Relaxed structures from a DFT study of these cases:
- the Ta-B pair (Ta on Cu's site and interstitial B) in Cu (Fm-3m); 108-site supercell
- Ta on Cu's site in Cu (Fm-3m); 108-site supercell
- interstitial B in Cu (Fm-3m); 108-site supercell

They can include metastable forms, forms that only their symmetry keeps from distorting, and reference structures, such as a clean host or a free molecule. Many lattices were held, and may come from another functional. Learned potentials proposed many of the starting structures, and made any amorphous part.

A supercell with Ta in place of Cu (107 Cu and 1 Ta atoms), relaxed in r2SCAN:
108
Lattice="0 0 10.7158 10.7158 0 0 0 10.7158 0" pbc="T T T"
Cu 0.006 0 0
Cu 3.566 0 0
Ta 7.144 0 0
Cu 1.786 1.788 0
Cu 5.314 1.83 0
Cu 8.974 1.83 0
Cu 0.02 3.592 0
Cu 3.552 3.592 0
Cu 7.144 3.578 0
Cu 1.786 5.358 0
Cu 5.355 5.358 0
Cu 8.932 5.358 0
Cu 0.02 7.124 0
Cu 3.552 7.124 0
Cu 7.144 7.138 0
Cu 1.786 8.927 0
Cu 5.314 8.886 0
Cu 8.974 8.886 0
Cu 1.786 0 1.788
Cu 5.314 0 1.83
Cu 8.974 0 1.83
Cu 0.015 1.798 1.798
Cu 3.557 1.798 1.798
Cu 7.144 1.83 1.83
Cu 1.786 3.58 1.793
Cu 5.346 3.587 1.798
Cu 8.942 3.587 1.798
Cu 0.008 5.358 1.793
Cu 3.564 5.358 1.793
Cu 7.144 5.358 1.788
Cu 1.786 7.136 1.793
Cu 5.346 7.129 1.798
Cu 8.942 7.129 1.798
Cu 0.015 8.918 1.798
Cu 3.557 8.918 1.798
Cu 7.144 8.886 1.83
Cu 0.02 0 3.592
Cu 3.552 0 3.592
Cu 7.144 0 3.578
Cu 1.786 1.793 3.58
Cu 5.346 1.798 3.587
Cu 8.942 1.798 3.587
Cu 0.007 3.578 3.578
Cu 3.565 3.578 3.578
Cu 7.144 3.592 3.592
Cu 1.786 5.358 3.578
Cu 5.351 5.358 3.58
Cu 8.937 5.358 3.58
Cu 0.007 7.137 3.578
Cu 3.565 7.137 3.578
Cu 7.144 7.124 3.592
Cu 1.786 8.923 3.58
Cu 5.346 8.918 3.587
Cu 8.942 8.918 3.587
Cu 1.786 0 5.358
Cu 5.355 0 5.358
Cu 8.932 0 5.358
Cu 0.008 1.793 5.358
Cu 3.564 1.793 5.358
Cu 7.144 1.788 5.358
Cu 1.786 3.578 5.358
Cu 5.351 3.58 5.358
Cu 8.937 3.58 5.358
Cu 0.006 5.358 5.358
Cu 3.566 5.358 5.358
Cu 7.144 5.358 5.358
Cu 1.786 7.138 5.358
Cu 5.351 7.136 5.358
Cu 8.937 7.136 5.358
Cu 0.008 8.923 5.358
Cu 3.564 8.923 5.358
Cu 7.144 8.927 5.358
Cu 0.02 0 7.124
Cu 3.552 0 7.124
Cu 7.144 0 7.138
Cu 1.786 1.793 7.136
Cu 5.346 1.798 7.129
Cu 8.942 1.798 7.129
Cu 0.007 3.578 7.137
Cu 3.565 3.578 7.137
Cu 7.144 3.592 7.124
Cu 1.786 5.358 7.138
Cu 5.351 5.358 7.136
Cu 8.937 5.358 7.136
Cu 0.007 7.137 7.137
Cu 3.565 7.137 7.137
Cu 7.144 7.124 7.124
Cu 1.786 8.923 7.136
Cu 5.346 8.918 7.129
Cu 8.942 8.918 7.129
Cu 1.786 0 8.927
Cu 5.314 0 8.886
Cu 8.974 0 8.886
Cu 0.015 1.798 8.918
Cu 3.557 1.798 8.918
Cu 7.144 1.83 8.886
Cu 1.786 3.58 8.923
Cu 5.346 3.587 8.918
Cu 8.942 3.587 8.918
Cu 0.008 5.358 8.923
Cu 3.564 5.358 8.923
Cu 7.144 5.358 8.927
Cu 1.786 7.136 8.923
Cu 5.346 7.129 8.918
Cu 8.942 7.129 8.918
Cu 0.015 8.918 8.918
Cu 3.557 8.918 8.918
Cu 7.144 8.886 8.886

A supercell with Ta in place of Cu and interstitial B (1 B, 107 Cu and 1 Ta atoms), relaxed in r2SCAN:
109
Lattice="0 0 10.7158 10.7158 0 0 0 10.7158 0" pbc="T T T"
Cu 1.786 0 1.78
Cu 5.184 0 1.792
Cu 9.104 0 1.792
Cu 0.034 1.819 1.793
Cu 3.538 1.819 1.793
Cu 7.144 1.96 1.792
Cu 1.786 3.59 1.795
Cu 5.325 3.606 1.793
Cu 8.963 3.606 1.793
Cu 0.018 5.358 1.795
Cu 3.554 5.358 1.795
Cu 7.144 5.358 1.78
Cu 1.786 7.126 1.795
Cu 5.325 7.11 1.793
Cu 8.963 7.11 1.793
Cu 7.144 8.756 1.792
Cu 0.034 8.897 1.793
Cu 3.538 8.897 1.793
B 7.144 0 2.034
Cu 0.035 0 3.6
Cu 3.537 0 3.6
Cu 1.786 1.801 3.58
Cu 5.361 1.783 3.601
Cu 8.926 1.783 3.601
Cu 0.002 3.574 3.577
Cu 3.57 3.574 3.577
Cu 7.144 3.607 3.6
Cu 1.786 5.358 3.577
Cu 5.343 5.358 3.58
Cu 8.945 5.358 3.58
Cu 0.002 7.142 3.577
Cu 3.57 7.142 3.577
Cu 7.144 7.109 3.6
Cu 1.786 8.915 3.58
Cu 5.361 8.933 3.601
Cu 8.926 8.933 3.601
Cu 7.144 0 3.924
Cu 1.786 3.584 5.349
Cu 0.012 5.358 5.349
Cu 3.56 5.358 5.349
Cu 1.786 7.132 5.349
Cu 1.786 0 5.354
Cu 5.294 0 5.439
Cu 8.994 0 5.439
Cu 0.015 1.802 5.357
Cu 3.556 1.802 5.357
Cu 7.144 1.85 5.439
Cu 5.341 3.587 5.357
Cu 8.946 3.587 5.357
Cu 7.144 5.358 5.354
Cu 5.341 7.128 5.357
Cu 8.946 7.128 5.357
Cu 0.015 8.913 5.357
Cu 3.556 8.913 5.357
Cu 7.144 8.866 5.439
Cu 0.06 0 7.129
Cu 3.512 0 7.129
Cu 1.786 1.808 7.13
Cu 5.323 1.821 7.141
Cu 8.965 1.821 7.141
Cu 0.019 3.591 7.131
Cu 3.553 3.591 7.131
Cu 7.144 3.632 7.129
Cu 1.786 5.358 7.127
Cu 5.335 5.358 7.13
Cu 8.952 5.358 7.13
Cu 0.019 7.125 7.131
Cu 3.553 7.125 7.131
Cu 7.144 7.084 7.129
Cu 1.786 8.907 7.13
Cu 5.323 8.895 7.141
Cu 8.965 8.895 7.141
Cu 7.144 0 7.157
Cu 1.786 0 8.922
Cu 5.266 0 8.854
Cu 9.022 0 8.854
Cu 0.034 1.814 8.909
Cu 3.538 1.814 8.909
Cu 7.144 1.878 8.854
Cu 1.786 3.592 8.918
Cu 5.33 3.606 8.909
Cu 8.957 3.606 8.909
Cu 0.02 5.358 8.918
Cu 3.552 5.358 8.918
Cu 7.144 5.358 8.922
Cu 1.786 7.124 8.918
Cu 5.33 7.11 8.909
Cu 8.957 7.11 8.909
Cu 7.144 8.838 8.854
Cu 0.034 8.902 8.909
Cu 3.538 8.902 8.909
Ta 7.144 0 10.587
Cu 0.028 0 10.686
Cu 3.544 0 10.686
Cu 1.786 1.8 10.709
Cu 5.298 1.846 10.68
Cu 8.99 1.846 10.68
Cu 0.029 3.601 10.713
Cu 3.543 3.601 10.713
Cu 7.144 3.6 10.686
Cu 1.786 5.358 10.714
Cu 5.344 5.358 10.709
Cu 8.944 5.358 10.709
Cu 0.029 7.115 10.713
Cu 3.543 7.115 10.713
Cu 7.144 7.116 10.686
Cu 1.786 8.916 10.709
Cu 5.298 8.87 10.68
Cu 8.99 8.87 10.68

A supercell with Ta in place of Cu and interstitial B (1 B, 107 Cu and 1 Ta atoms), relaxed in r2SCAN:
109
Lattice="0 0 10.7158 10.7158 0 0 0 10.7158 0" pbc="T T T"
Cu 5.364 1.78 0.018
Ta 7.267 10.593 0.123
B 8.674 9.185 1.531
Cu 1.78 0.01 1.784
Cu 5.276 0.014 1.832
Cu 3.55 1.805 1.791
Cu 0.101 1.897 1.801
Cu 7.129 1.868 1.832
Cu 1.812 3.603 1.787
Cu 5.339 3.594 1.791
Cu 8.945 3.599 1.801
Cu 3.541 5.332 1.787
Cu 0.01 5.358 1.789
Cu 7.133 5.364 1.784
Cu 5.247 7.043 1.801
Cu 1.786 7.134 1.789
Cu 8.925 7.132 1.781
Cu 0.012 8.934 1.781
Cu 3.545 8.915 1.801
Cu 9.094 0.321 1.95
Cu 6.823 8.766 1.95
Cu 0.064 0.036 3.636
Cu 3.536 0.017 3.601
Cu 7.133 0.011 3.55
Cu 1.807 1.813 3.596
Cu 5.339 1.805 3.583
Cu 0.026 3.603 3.598
Cu 3.568 3.576 3.589
Cu 7.127 3.608 3.601
Cu 5.331 5.337 3.596
Cu 1.787 5.357 3.584
Cu 8.933 5.358 3.582
Cu 0.007 7.137 3.579
Cu 3.541 7.118 3.598
Cu 7.108 7.08 3.636
Cu 1.786 8.926 3.582
Cu 8.925 8.934 3.584
Cu 8.945 1.897 3.673
Cu 5.247 8.915 3.673
Cu 1.805 0.013 5.377
Cu 5.354 0.015 5.362
Cu 8.928 0.01 5.352
Cu 0.024 1.813 5.379
Cu 3.578 1.795 5.377
Cu 7.129 1.79 5.362
Cu 1.803 3.576 5.375
Cu 5.349 3.565 5.377
Cu 8.931 3.603 5.384
Cu 3.567 5.341 5.375
Cu 7.131 5.338 5.377
Cu 0.012 5.357 5.359
Cu 1.787 7.132 5.359
Cu 5.331 7.12 5.379
Cu 8.933 7.134 5.358
Cu 0.01 8.926 5.358
Cu 3.541 8.928 5.384
Cu 7.133 8.932 5.352
Cu 0.029 0.017 7.108
Cu 3.577 0.01 7.149
Cu 7.142 0.002 7.131
Cu 8.934 1.805 7.122
Cu 0.017 3.576 7.14
Cu 7.134 3.567 7.149
Cu 1.803 5.341 7.139
Cu 8.931 5.332 7.113
Cu 0.026 7.118 7.113
Cu 3.568 7.127 7.14
Cu 7.127 7.115 7.108
Cu 1.812 8.928 7.113
Cu 5.339 8.925 7.122
Cu 8.945 8.915 7.117
Cu 1.805 1.795 7.15
Cu 5.362 1.782 7.16
Cu 3.583 3.561 7.155
Cu 5.349 5.339 7.15
Cu 8.975 0.014 8.848
Cu 8.945 7.043 8.819
Cu 0.101 8.915 8.819
Cu 7.129 8.884 8.848
Cu 1.79 0.015 8.926
Cu 0.012 1.805 8.911
Cu 3.588 1.782 8.934
Cu 7.162 1.78 8.936
Cu 1.805 3.565 8.921
Cu 5.362 3.555 8.934
Cu 8.934 3.594 8.911
Cu 0.024 5.337 8.903
Cu 3.578 5.339 8.921
Cu 7.129 5.354 8.926
Cu 1.807 7.12 8.903
Cu 5.339 7.132 8.911
Cu 3.55 8.925 8.911
Cu 5.364 10.697 8.936
Cu 9.094 8.766 10.395
Cu 3.559 0.002 10.714
Cu 10.694 0.011 10.704
Cu 1.79 1.79 10.701
Cu 8.975 1.868 10.701
Cu 0.029 3.608 10.699
Cu 3.577 3.567 10.706
Cu 7.142 3.585 10.714
Cu 1.805 5.338 10.703
Cu 5.354 5.354 10.701
Cu 8.928 5.364 10.705
Cu 0.064 7.08 10.68
Cu 3.536 7.115 10.699
Cu 7.133 7.166 10.704
Cu 1.78 8.932 10.705
Cu 5.276 8.884 10.701

A supercell with Ta in place of Cu and interstitial B (1 B, 107 Cu and 1 Ta atoms), relaxed in r2SCAN:
109
Lattice="0 0 10.7158 10.7158 0 0 0 10.7158 0" pbc="T T T"
Ta 7.158 0 0.024
Cu 1.78 1.785 0
Cu 8.966 1.85 0.016
Cu 5.334 1.852 0.022
Cu 0.02 3.597 0.005
Cu 3.556 3.617 0.025
Cu 7.154 3.587 0.011
Cu 1.779 5.358 0.009
Cu 5.372 5.358 0.018
Cu 8.939 5.358 0.01
Cu 0.02 7.118 0.005
Cu 3.556 7.099 0.025
Cu 7.154 7.129 0.011
Cu 1.78 8.93 0
Cu 5.334 8.864 0.022
Cu 8.966 8.866 0.016
Cu 3.606 0 0.13
Cu 10.658 0 0.051
Cu 1.77 0 1.807
Cu 0.009 1.804 1.802
Cu 3.559 1.816 1.824
Cu 7.149 1.843 1.843
Cu 1.781 3.579 1.791
Cu 5.353 3.598 1.812
Cu 8.946 3.596 1.807
Cu 0.008 5.358 1.797
Cu 3.562 5.358 1.806
Cu 7.154 5.358 1.799
Cu 1.781 7.137 1.791
Cu 5.353 7.118 1.812
Cu 8.946 7.12 1.807
Cu 0.009 8.912 1.802
Cu 3.559 8.9 1.824
Cu 7.149 8.873 1.843
Cu 5.342 0 1.873
Cu 8.96 0 1.857
Cu 0.008 0 3.59
Cu 3.552 0 3.6
Cu 7.155 0 3.58
Cu 1.773 1.801 3.575
Cu 5.355 1.814 3.592
Cu 8.943 1.809 3.588
Cu 0.005 3.583 3.577
Cu 3.559 3.59 3.576
Cu 7.152 3.6 3.595
Cu 1.776 5.358 3.574
Cu 5.358 5.358 3.581
Cu 8.943 5.358 3.581
Cu 0.005 7.133 3.577
Cu 3.559 7.126 3.576
Cu 7.152 7.116 3.595
Cu 1.773 8.915 3.575
Cu 5.355 8.902 3.592
Cu 8.943 8.907 3.588
Cu 1.762 0 5.335
Cu 5.388 0 5.325
Cu 8.925 0 5.34
Cu 3.562 1.82 5.327
Cu 5.357 3.59 5.349
Cu 0.005 5.358 5.35
Cu 3.563 5.358 5.342
Cu 5.357 7.126 5.349
Cu 3.562 8.896 5.327
Cu 0.001 1.799 5.351
Cu 7.151 1.798 5.35
Cu 1.779 3.578 5.355
Cu 8.94 3.586 5.351
Cu 7.152 5.358 5.353
Cu 1.779 7.138 5.355
Cu 8.94 7.13 5.351
Cu 0.001 8.917 5.351
Cu 7.151 8.918 5.35
Cu 3.584 0 6.972
Cu 7.172 0 7.121
Cu 10.69 0 7.084
Cu 1.779 1.79 7.139
Cu 5.365 1.818 7.107
Cu 8.936 1.811 7.115
Cu 0.003 3.584 7.127
Cu 3.568 3.604 7.112
Cu 7.151 3.598 7.118
Cu 1.777 5.358 7.125
Cu 5.365 5.358 7.122
Cu 8.941 5.358 7.125
Cu 0.003 7.132 7.127
Cu 3.568 7.111 7.112
Cu 7.151 7.118 7.118
Cu 1.779 8.926 7.139
Cu 5.365 8.898 7.107
Cu 8.936 8.905 7.115
Cu 1.537 0 8.94
B 3.447 0 8.901
Cu 5.417 0 8.85
Cu 8.986 0 8.892
Cu 7.164 1.838 8.891
Cu 10.68 1.844 8.917
Cu 3.585 1.945 8.924
Cu 1.766 3.603 8.921
Cu 5.381 3.621 8.918
Cu 8.934 3.604 8.916
Cu 3.569 5.358 8.922
Cu 7.161 5.358 8.928
Cu 10.713 5.358 8.92
Cu 1.766 7.113 8.921
Cu 5.381 7.095 8.918
Cu 8.934 7.112 8.916
Cu 3.585 8.771 8.924
Cu 7.164 8.877 8.891
Cu 10.68 8.872 8.917
